Relaxed structures: I4/mmm In(001) on Pmmn Cu3Ge(001)

8 cells of In(001) on 4 of Cu3Ge(001), with [010] along [110]; the film is strained by +1.5% and −2.2% in the plane and +1.2% along its normal. The learned potential PET-MAD placed the film on the substrate, for up to three pairs of terminations. DFT then relaxed up to 6 Å on each side of the interface, with the rest of the substrate held and the rest of the film rigid, and the same atoms of each slab alone.

The interface (Cu72Ge24In40), relaxed in r2SCAN+rVV10:
136
Lattice="4.1576 5.2182 0 -8.3152 10.4363 0 0 0 38.4" pbc="T T F"
Cu -2.08 3.91 7.548
Cu 2.078 3.91 7.548
Cu -2.079 6.526 7.548
Cu 2.078 6.526 7.548
Cu -6.237 9.129 7.548
Cu -2.08 9.129 7.548
Cu -6.237 11.744 7.548
Cu -2.079 11.744 7.548
Ge -0.001 2.611 7.902
Ge -4.158 7.829 7.902
Ge -0.001 7.829 7.902
Ge -4.158 13.047 7.902
Cu 0.001 0.002 8.063
Cu -4.157 5.22 8.063
Cu 0.001 5.22 8.063
Cu -4.157 10.438 8.063
Cu 2.076 2.609 9.698
Ge -2.079 5.218 9.69
Ge 2.078 5.218 9.69
Cu -2.081 7.828 9.698
Cu 2.076 7.828 9.698
Ge -6.237 10.436 9.69
Ge -2.079 10.436 9.69
Cu -2.081 13.046 9.698
Cu -0.002 1.315 10.312
Cu -0.004 3.904 10.312
Cu -4.16 6.533 10.312
Cu -0.002 6.533 10.312
Cu -4.161 9.122 10.312
Cu -0.004 9.122 10.312
Cu -4.16 11.751 10.312
Cu -4.161 14.34 10.312
Cu -2.081 3.916 11.859
Cu 2.077 3.916 11.859
Cu -2.08 6.521 11.861
Cu 2.078 6.521 11.861
Cu -6.238 9.134 11.859
Cu -2.081 9.134 11.859
Cu -6.237 11.739 11.861
Cu -2.08 11.739 11.861
Ge 0 2.609 12.528
Ge -4.158 7.827 12.528
Ge 0 7.827 12.528
Ge -4.158 13.045 12.528
Cu 0 0 12.57
Cu -4.158 5.218 12.57
Cu 0 5.218 12.57
Cu -4.158 10.436 12.57
Cu -2.079 2.609 14.056
Cu 2.079 2.609 14.056
Ge -2.079 5.218 14.098
Ge 2.079 5.218 14.098
Cu -6.236 7.827 14.056
Cu -2.079 7.827 14.056
Ge -6.236 10.436 14.098
Ge -2.079 10.436 14.098
Cu -0.001 1.301 14.818
Cu -0.001 3.914 14.814
Cu -4.158 6.522 14.815
Cu 0 6.521 14.82
Cu -4.157 9.135 14.818
Cu 0 9.133 14.82
Cu -4.157 11.739 14.816
Cu -4.159 14.352 14.816
Cu -2.078 3.92 16.296
Cu 2.076 3.918 16.299
Cu -2.082 6.517 16.296
Cu 2.075 6.519 16.303
Cu -6.239 9.139 16.293
Cu -2.077 9.136 16.303
Cu -6.236 11.735 16.294
Cu -2.078 11.737 16.299
Ge -0.002 2.608 17.035
Ge -4.159 7.829 17.034
Ge -0.001 7.827 17.036
Ge -4.159 13.046 17.032
Cu -0.002 5.219 17.06
Cu 4.154 5.22 17.057
Cu -4.157 10.436 17.058
Cu 0 10.435 17.059
Cu -2.081 2.621 18.52
Cu -6.237 7.843 18.515
Cu -2.08 7.816 18.52
Cu -6.242 13.031 18.517
Ge -2.081 5.218 18.608
Ge 2.075 5.211 18.604
Ge -6.24 10.437 18.602
Ge -2.08 10.443 18.605
Cu -0.011 1.304 19.383
Cu -0.001 3.896 19.356
Cu -4.163 6.542 19.354
Cu 0.005 6.531 19.382
Cu -4.155 9.132 19.377
Cu -0.008 9.127 19.383
Cu -4.152 11.748 19.362
Cu -4.169 14.342 19.36
In 2.103 2.651 21.135
In 2.028 7.648 21.14
In -2.038 8.011 21.136
In -2.134 12.993 21.128
In -0.202 5.15 21.7
In -3.944 5.292 21.697
In -8.191 10.401 21.727
In -4.326 10.454 21.721
In 0.159 2.627 23.673
In -4.4 7.741 23.67
In 2.049 5.299 23.796
In -2.081 10.209 23.751
In -4.145 13.012 23.847
In -2.904 3.686 23.986
In -1.309 6.708 23.98
In -6.249 10.427 24.099
In -0.785 4.229 26.349
In -3.384 6.186 26.349
In 1.294 6.838 26.349
In -5.982 8.143 26.349
In -1.305 8.795 26.349
In -3.903 10.752 26.349
In -6.502 12.709 26.349
In -4.423 15.318 26.349
In -0.526 1.94 28.703
In 1.552 4.549 28.703
In -1.046 6.506 28.703
In -3.645 8.463 28.703
In 1.033 9.115 28.703
In -6.243 10.42 28.703
In -1.566 11.072 28.703
In -4.164 13.029 28.703
In -0.787 4.226 31.076
In -3.385 6.183 31.076
In 1.292 6.835 31.076
In -5.984 8.14 31.076
In -1.306 8.792 31.076
In -3.905 10.749 31.076
In -6.503 12.706 31.076
In -4.425 15.315 31.076

The strained slab of I4/mmm In(001) alone (In40), relaxed in r2SCAN+rVV10:
40
Lattice="4.1576 5.2182 0 -8.3152 10.4363 0 0 0 23.04" pbc="T T F"
In 1.806 2.292 6.73
In -0.793 4.249 6.73
In 3.885 4.901 6.73
In -3.391 6.206 6.73
In 1.286 6.858 6.73
In -5.989 8.162 6.73
In -1.312 8.815 6.73
In -3.911 10.771 6.73
In -0.532 1.966 9.107
In 1.547 4.575 9.107
In -1.052 6.532 9.107
In -3.65 8.489 9.107
In 1.027 9.141 9.107
In -6.249 10.446 9.107
In -1.571 11.098 9.107
In -4.17 13.055 9.107
In 1.81 2.292 11.52
In -0.789 4.248 11.52
In 3.889 4.901 11.52
In -3.387 6.205 11.52
In 1.29 6.857 11.52
In -5.986 8.162 11.52
In -1.308 8.814 11.52
In -3.907 10.771 11.52
In -0.53 1.96 13.874
In 1.549 4.569 13.874
In -1.05 6.526 13.874
In -3.648 8.482 13.874
In 1.029 9.135 13.874
In -6.247 10.439 13.874
In -1.57 11.091 13.874
In -4.168 13.048 13.874
In 1.808 2.289 16.248
In -0.79 4.245 16.248
In 3.887 4.898 16.248
In -3.389 6.202 16.248
In 1.288 6.855 16.248
In -5.987 8.159 16.248
In -1.31 8.811 16.248
In -3.909 10.768 16.248

The interface (Cu72Ge24In40), relaxed in r2SCAN+rVV10:
136
Lattice="4.1576 5.2182 0 -8.3152 10.4363 0 0 0 38.4" pbc="T T F"
Ge -2.079 5.219 7.461
Ge 2.078 5.219 7.461
Ge -6.237 10.437 7.461
Ge -2.079 10.437 7.461
Cu -2.079 2.61 7.558
Cu 2.078 2.61 7.558
Cu -6.237 7.828 7.558
Cu -2.079 7.828 7.558
Cu 0 1.285 8.142
Cu 0 3.938 8.144
Cu -4.157 6.503 8.142
Cu 0 6.503 8.142
Cu -4.158 9.156 8.144
Cu 0 9.156 8.144
Cu -4.157 11.721 8.142
Cu -4.158 14.374 8.144
Cu -2.079 3.937 9.692
Cu 2.078 3.937 9.692
Cu -2.079 6.503 9.693
Cu 2.078 6.503 9.693
Cu -6.237 9.155 9.692
Cu -2.079 9.155 9.692
Cu -6.237 11.721 9.693
Cu -2.079 11.721 9.693
Cu -0.002 0.004 10.396
Ge 0.001 2.612 10.352
Cu -4.159 5.222 10.396
Cu -0.002 5.222 10.396
Ge -4.156 7.83 10.352
Ge 0.001 7.83 10.352
Cu -4.159 10.44 10.396
Ge -4.156 13.048 10.352
Cu -2.078 2.609 11.871
Cu 2.079 2.609 11.871
Cu -6.236 7.827 11.871
Cu -2.078 7.827 11.871
Ge -2.078 5.217 11.95
Ge 2.08 5.217 11.95
Ge -6.236 10.435 11.95
Ge -2.078 10.435 11.95
Cu 0 1.298 12.625
Cu 0 3.92 12.625
Cu -4.158 6.516 12.625
Cu 0 6.516 12.625
Cu -4.158 9.138 12.625
Cu 0 9.138 12.625
Cu -4.158 11.734 12.625
Cu -4.158 14.356 12.625
Cu -2.079 3.907 14.103
Cu 2.079 3.907 14.103
Cu -2.079 6.529 14.103
Cu 2.079 6.529 14.103
Cu -6.236 9.125 14.103
Cu -2.079 9.125 14.103
Cu -6.236 11.747 14.103
Cu -2.079 11.747 14.103
Ge 0 2.611 14.838
Cu -4.158 5.218 14.846
Cu -0.002 5.215 14.848
Cu 4.157 5.217 14.844
Ge -4.157 7.83 14.835
Ge 0.001 7.83 14.836
Cu -4.156 10.434 14.848
Ge -4.157 13.048 14.833
Cu -2.084 2.618 16.371
Cu 2.083 2.623 16.362
Ge -2.078 5.224 16.4
Ge 2.076 5.225 16.397
Cu -6.23 7.838 16.363
Cu -2.078 7.832 16.364
Ge -6.234 10.445 16.401
Ge -2.077 10.443 16.401
Cu -0.006 1.303 17.103
Cu 0.005 3.923 17.136
Cu -4.157 6.521 17.106
Cu -0.002 6.511 17.109
Cu -4.15 9.155 17.137
Cu -0.006 9.151 17.131
Cu -4.147 11.746 17.103
Cu -4.158 14.374 17.128
Cu -2.082 3.934 18.62
Cu 2.087 3.938 18.635
Cu -2.082 6.559 18.606
Cu 2.079 6.557 18.608
Cu -6.224 9.149 18.607
Cu -2.079 9.143 18.629
Cu -6.239 11.786 18.57
Cu -2.07 11.779 18.606
Ge -0.013 2.616 19.322
Ge -4.153 7.831 19.314
Ge 0.011 7.826 19.298
Ge -4.142 13.066 19.305
Cu -4.158 5.221 19.398
Cu -0.011 5.214 19.394
Cu -8.284 10.467 19.393
Cu -4.165 10.467 19.386
In -2.087 10.851 21.145
In 2.061 5.695 21.151
In -2.093 5.885 21.181
In -6.089 11.553 21.197
In -4.458 8.868 21.817
In -3.639 14.256 21.776
In -0.202 3.527 21.911
In 0.085 8.648 21.886
In -3.972 6.297 23.623
In 2.278 3.121 23.654
In -0.438 0.905 23.757
In 0.092 6.127 23.881
In -2.174 8.848 23.912
In -2.889 12.219 23.86
In -2.179 3.7 24.232
In -5.626 10.248 24.186
In 0.032 4.015 26.437
In -2.566 5.971 26.437
In 2.111 6.624 26.437
In -5.165 7.928 26.437
In -0.488 8.581 26.437
In -7.763 9.885 26.437
In -3.086 10.537 26.437
In -5.685 12.494 26.437
In 0.291 1.726 28.791
In -2.308 3.683 28.791
In 2.369 4.335 28.791
In -0.229 6.292 28.791
In -2.828 8.248 28.791
In -5.426 10.205 28.791
In -0.749 10.858 28.791
In -3.347 12.814 28.791
In 0.031 4.012 31.165
In -2.568 5.968 31.165
In 2.109 6.621 31.165
In -5.167 7.925 31.165
In -0.489 8.578 31.165
In -7.765 9.882 31.165
In -3.088 10.534 31.165
In -5.686 12.491 31.165
